Relaxed structures: P63/mmc Tm(0001) on 4H SiC(0001)B

3 cells of Tm(0001) on 4 of SiC(0001)B, with [01-10] along [11-20]; the film is strained by +0.1% and +0.1% in the plane and +0.0% along its normal. The learned potential PET-MAD placed the film on the substrate, for up to three pairs of terminations. DFT then relaxed up to 6 Å on each side of the interface, with the rest of the substrate held and the rest of the film rigid, and the same atoms of each slab alone.

The interface (C40Si40Tm15), relaxed in r2SCAN+rVV10:
95
Lattice="6.1479 0 0 3.074 5.3243 0 0 0 51.2" pbc="T T F"
C 7.685 4.431 6.618
Si 4.61 0.685 7.73
Si 2.901 3.646 7.73
Si 6.318 3.648 7.733
C 4.608 2.66 8.088
Si 1.534 0.886 8.307
C 0.013 0.008 8.568
C 3.054 0.009 8.569
C 1.534 2.643 8.57
Si 4.61 2.663 10.255
Si 7.682 2.668 10.442
Si 6.152 5.321 10.443
Si 9.212 5.32 10.443
C 3.091 1.785 10.994
C 6.128 1.784 10.993
C 4.608 4.417 10.993
C 7.682 4.436 11.03
Si 3.074 1.775 12.905
Si 6.148 1.775 12.905
Si 4.611 4.437 12.905
Si 7.685 4.437 12.905
C 0 0 13.536
C 3.074 0 13.536
C 1.537 2.662 13.536
C 4.611 2.662 13.536
Si 0 0 15.421
Si 3.074 0 15.421
Si 1.537 2.662 15.421
Si 4.611 2.662 15.421
C 1.537 0.887 16.044
C 4.611 0.887 16.044
C 3.074 3.549 16.044
C 6.148 3.549 16.044
Si 1.537 0.887 17.936
Si 4.611 0.887 17.936
Si 3.074 3.549 17.936
Si 6.148 3.549 17.936
C 0 0 18.567
C 3.074 0 18.567
C 1.537 2.662 18.567
C 4.611 2.662 18.567
Si 0 0 20.453
Si 3.074 0 20.453
Si 1.537 2.662 20.453
Si 4.611 2.662 20.453
C 3.074 1.775 21.076
C 6.148 1.775 21.076
C 4.611 4.437 21.076
C 7.685 4.437 21.076
Si 3.074 1.775 22.968
Si 6.148 1.775 22.968
Si 4.611 4.437 22.968
Si 7.685 4.437 22.968
C 0 0 23.599
C 3.074 0 23.599
C 1.537 2.662 23.599
C 4.611 2.662 23.599
Si 0 0 25.484
Si 3.074 0 25.484
Si 1.537 2.662 25.484
Si 4.611 2.662 25.484
C 1.532 0.886 26.107
C 4.614 0.887 26.109
C 6.149 3.55 26.101
C 3.075 3.553 26.109
Si 1.521 0.883 28.003
Si 4.616 0.887 28.003
Si 6.154 3.546 27.99
Si 3.076 3.552 28.004
C 3.068 0.001 28.592
C 1.543 2.658 28.618
C 4.617 2.667 28.617
C 9.213 5.318 28.674
Si 3.063 0.036 30.454
Si 1.587 2.66 30.507
Si 4.654 2.67 30.49
Si 9.164 5.277 30.612
C 3.125 1.762 31.206
C 6.162 1.849 31.224
C 4.687 4.416 31.241
Tm 7.257 4.355 32.776
Tm 1.294 0.869 32.968
Tm 4.299 2.675 33.186
Tm 5.29 0.845 35.792
Tm 2.168 2.719 35.792
Tm 5.339 4.481 35.83
Tm 1.197 0.9 38.515
Tm 4.271 2.675 38.515
Tm 7.345 4.45 38.515
Tm 5.292 0.892 41.414
Tm 2.218 2.667 41.414
Tm 5.292 4.442 41.414
Tm 1.196 0.887 44.198
Tm 4.27 2.662 44.198
Tm 7.344 4.436 44.198

The strained slab of P63/mmc Tm(0001) alone (Tm15), relaxed in r2SCAN+rVV10:
15
Lattice="6.1479 0 0 3.074 5.3243 0 0 0 25.6" pbc="T T F"
Tm 6.637 1.048 7.351
Tm 3.563 2.823 7.351
Tm 6.637 4.598 7.352
Tm 4.596 1.034 10.051
Tm 7.67 2.809 10.051
Tm 4.596 4.584 10.051
Tm 6.648 1.034 12.81
Tm 3.574 2.808 12.81
Tm 6.648 4.583 12.81
Tm 4.596 1.026 15.71
Tm 7.67 2.801 15.71
Tm 4.596 4.575 15.71
Tm 6.647 1.02 18.494
Tm 3.573 2.795 18.494
Tm 6.647 4.57 18.494

The interface (C40Si40Tm15), relaxed in r2SCAN+rVV10:
95
Lattice="6.1479 0 0 3.074 5.3243 0 0 0 50.4" pbc="T T F"
Si 1.573 0.908 6.956
Si 4.57 0.908 6.958
Si 3.072 3.503 6.955
C 3.072 0.026 7.239
C 1.562 2.645 7.246
C 4.585 2.647 7.241
C 9.22 5.322 7.205
Si 4.617 2.666 9.125
Si 7.678 2.666 9.127
Si 6.146 5.317 9.124
Si 6.146 0 9.217
C 3.073 1.774 9.777
C 6.147 1.779 9.758
C 4.613 4.434 9.758
C 7.68 4.435 9.758
Si 3.074 1.775 11.663
Si 6.148 1.775 11.663
Si 4.611 4.437 11.663
Si 7.685 4.437 11.663
C 0 0 12.294
C 3.074 0 12.294
C 1.537 2.662 12.294
C 4.611 2.662 12.294
Si 0 0 14.18
Si 3.074 0 14.18
Si 1.537 2.662 14.18
Si 4.611 2.662 14.18
C 1.537 0.887 14.803
C 4.611 0.887 14.803
C 3.074 3.549 14.803
C 6.148 3.549 14.803
Si 1.537 0.887 16.695
Si 4.611 0.887 16.695
Si 3.074 3.549 16.695
Si 6.148 3.549 16.695
C 0 0 17.325
C 3.074 0 17.325
C 1.537 2.662 17.325
C 4.611 2.662 17.325
Si 0 0 19.211
Si 3.074 0 19.211
Si 1.537 2.662 19.211
Si 4.611 2.662 19.211
C 3.074 1.775 19.834
C 6.148 1.775 19.834
C 4.611 4.437 19.834
C 7.685 4.437 19.834
Si 3.074 1.775 21.726
Si 6.148 1.775 21.726
Si 4.611 4.437 21.726
Si 7.685 4.437 21.726
C 0 0 22.357
C 3.074 0 22.357
C 1.537 2.662 22.357
C 4.611 2.662 22.357
Si 0 0 24.242
Si 3.074 0 24.242
Si 1.537 2.662 24.242
Si 4.611 2.662 24.242
C 1.537 0.887 24.865
C 4.611 0.887 24.865
C 3.074 3.549 24.865
C 6.148 3.549 24.865
Si 1.538 0.888 26.77
Si 4.609 0.888 26.758
Si 6.151 3.548 26.757
Si 3.076 3.553 26.758
C 6.14 0.003 27.398
C 1.544 2.67 27.398
C 4.612 2.663 27.352
C 6.151 5.316 27.398
Si 4.614 2.662 29.234
Si 0.03 0.006 29.297
Si 3.058 0.024 29.296
Si 1.526 2.636 29.295
C 3.111 1.775 29.899
C 6.133 1.806 29.902
C 4.594 4.408 29.904
C 7.687 4.439 30.018
Tm 5.065 0.911 31.811
Tm 2.879 3.173 31.776
Tm 5.924 3.939 31.799
Si 1.554 0.909 32.997
Tm 6.669 2.663 34.941
Tm 3.598 4.461 34.933
Tm 3.581 0.899 34.953
Tm 5.641 0.89 37.752
Tm 2.567 2.665 37.752
Tm 5.641 4.44 37.752
Tm 3.588 0.883 40.652
Tm 6.662 2.657 40.652
Tm 3.588 4.432 40.652
Tm 5.64 0.877 43.436
Tm 2.566 2.652 43.436
Tm 5.64 4.426 43.436

The interface (C40Si40Tm15), relaxed in r2SCAN+rVV10:
95
Lattice="6.1479 0 0 3.074 5.3243 0 0 0 50.4" pbc="T T F"
Si 4.613 2.718 6.981
Si 3.12 5.3 6.981
Si 6.101 5.298 6.983
C 1.537 0.869 7.233
C 4.61 0.888 7.204
C 3.093 3.561 7.234
C 6.135 3.558 7.232
Si 1.537 0.919 9.096
Si 3.049 3.534 9.096
Si 6.177 3.534 9.095
Si 4.612 0.889 9.207
C 4.612 2.668 9.743
C 3.079 5.322 9.742
C 6.144 5.322 9.742
C 1.538 2.662 9.762
Si 0 0 11.643
Si 3.074 0 11.643
Si 1.537 2.662 11.643
Si 4.611 2.662 11.643
C 3.074 1.775 12.266
C 6.148 1.775 12.266
C 4.611 4.437 12.266
C 7.685 4.437 12.266
Si 3.074 1.775 14.158
Si 6.148 1.775 14.158
Si 4.611 4.437 14.158
Si 7.685 4.437 14.158
C 0 0 14.789
C 3.074 0 14.789
C 1.537 2.662 14.789
C 4.611 2.662 14.789
Si 0 0 16.674
Si 3.074 0 16.674
Si 1.537 2.662 16.674
Si 4.611 2.662 16.674
C 1.537 0.887 17.298
C 4.611 0.887 17.298
C 3.074 3.549 17.298
C 6.148 3.549 17.298
Si 1.537 0.887 19.189
Si 4.611 0.887 19.189
Si 3.074 3.549 19.189
Si 6.148 3.549 19.189
C 0 0 19.82
C 3.074 0 19.82
C 1.537 2.662 19.82
C 4.611 2.662 19.82
Si 0 0 21.706
Si 3.074 0 21.706
Si 1.537 2.662 21.706
Si 4.611 2.662 21.706
C 3.074 1.775 22.329
C 6.148 1.775 22.329
C 4.611 4.437 22.329
C 7.685 4.437 22.329
Si 3.074 1.775 24.221
Si 6.148 1.775 24.221
Si 4.611 4.437 24.221
Si 7.685 4.437 24.221
C 0 0 24.852
C 3.074 0 24.852
C 1.537 2.662 24.852
C 4.611 2.662 24.852
Si 4.615 2.65 26.741
Si 1.543 2.651 26.745
Si 3.08 5.316 26.739
Si 6.155 5.312 26.741
C 4.618 0.874 27.324
C 1.547 0.879 27.368
C 3.074 3.541 27.368
C 6.155 3.529 27.368
Si 4.618 0.858 29.211
Si 1.543 0.836 29.272
Si 3.114 3.53 29.269
Si 6.144 3.553 29.271
C 6.144 0.007 29.894
C 4.604 2.607 29.877
C 6.192 5.298 29.877
C 1.556 2.635 29.994
Tm 5.964 2.054 31.703
Tm 2.903 1.285 31.822
Tm 8.2 4.361 31.815
Si 4.705 4.299 32.985
Tm 0.583 0.755 34.885
Tm 3.671 2.545 34.939
Tm 6.727 4.305 34.943
Tm 2.64 0.753 37.736
Tm 5.714 2.527 37.736
Tm 2.64 4.302 37.736
Tm 0.587 0.745 40.635
Tm 3.661 2.52 40.635
Tm 6.735 4.295 40.635
Tm 2.639 0.739 43.419
Tm 5.713 2.514 43.419
Tm 2.639 4.289 43.419
